Relaxed structures: P63/mmc Sm(0001) on P63mc GaN(10-10)

3 cells of Sm(0001) on 2 of GaN(10-10), with [01-10] along [1-21-3]; the film is strained by +1.2% and −4.9% in the plane and +1.2% along its normal. The learned potential PET-MAD placed the film on the substrate, for up to three pairs of terminations. DFT then relaxed up to 6 Å on each side of the interface, with the rest of the substrate held and the rest of the film rigid, and the same atoms of each slab alone.

The interface (Ga28N28Sm12), relaxed in r2SCAN+rVV10:
68
Lattice="3.1824 5.1828 0 -3.1824 5.1828 0 0 0 43.2" pbc="T T F"
N 0 3.224 7.471
N 0 8.407 7.471
Ga -0.001 5.015 7.735
Ga -0.001 10.198 7.735
Ga -1.59 2.605 8.276
Ga 1.593 2.605 8.276
N -1.592 5.841 8.35
N 1.591 5.841 8.35
N -1.59 3.223 10.196
N 1.592 3.223 10.196
Ga -1.592 5.163 10.25
Ga 1.59 5.163 10.25
N -0.002 0.646 11.114
Ga 0.001 2.606 11.104
N -0.002 5.829 11.114
Ga 0.001 7.788 11.104
Ga 0 0 12.953
N 0 3.23 12.953
Ga 0 5.183 12.953
N 0 8.413 12.953
Ga -1.591 2.591 13.871
Ga 1.591 2.591 13.871
N -1.591 5.822 13.871
N 1.591 5.822 13.871
N -1.591 3.23 15.709
N 1.591 3.23 15.709
Ga -1.591 5.183 15.709
Ga 1.591 5.183 15.709
N 0 0.639 16.627
Ga 0 2.591 16.627
N 0 5.822 16.627
Ga 0 7.774 16.627
Ga 0 0 18.465
N 0 3.23 18.465
Ga 0 5.183 18.465
N 0 8.413 18.465
Ga -1.591 2.591 19.383
Ga 1.591 2.591 19.383
N -1.591 5.822 19.383
N 1.591 5.822 19.383
N -1.601 3.229 21.218
N 1.601 3.229 21.218
Ga -1.583 5.177 21.211
Ga 1.583 5.177 21.212
N 0 0.644 22.095
Ga 0 2.587 22.109
N -0.001 5.823 22.148
Ga 0 7.781 22.179
Ga -0.001 0.048 23.91
N 0 3.186 23.929
Ga 0.003 5.13 23.962
N -0.001 8.446 24.018
Ga -1.54 2.609 24.995
Ga 1.541 2.609 24.989
N -1.597 5.759 24.972
N 1.599 5.764 24.966
Sm -0.003 9.631 26.718
Sm -0.012 6.051 26.835
Sm -0.004 2.787 27.71
Sm -1.481 4.532 30.098
Sm 1.742 6.044 30.115
Sm -1.222 7.872 30.138
Sm -0.169 2.672 33.037
Sm -0.169 6.127 33.037
Sm -0.169 9.582 33.037
Sm 0.96 4.389 35.854
Sm -2.223 6.116 35.854
Sm 0.96 7.844 35.854

The strained slab of P63/mmc Sm(0001) alone (Sm12), relaxed in r2SCAN+rVV10:
12
Lattice="3.1824 5.1828 0 -3.1824 5.1828 0 0 0 21.6" pbc="T T F"
Sm -0.035 2.763 6.446
Sm -0.036 6.217 6.442
Sm -0.034 9.672 6.444
Sm -1.16 4.493 9.259
Sm 2.022 6.22 9.257
Sm -1.159 7.948 9.258
Sm -0.034 2.769 12.261
Sm -0.034 6.224 12.261
Sm -0.034 9.68 12.261
Sm 1.095 4.486 15.078
Sm -2.087 6.214 15.078
Sm 1.095 7.942 15.078
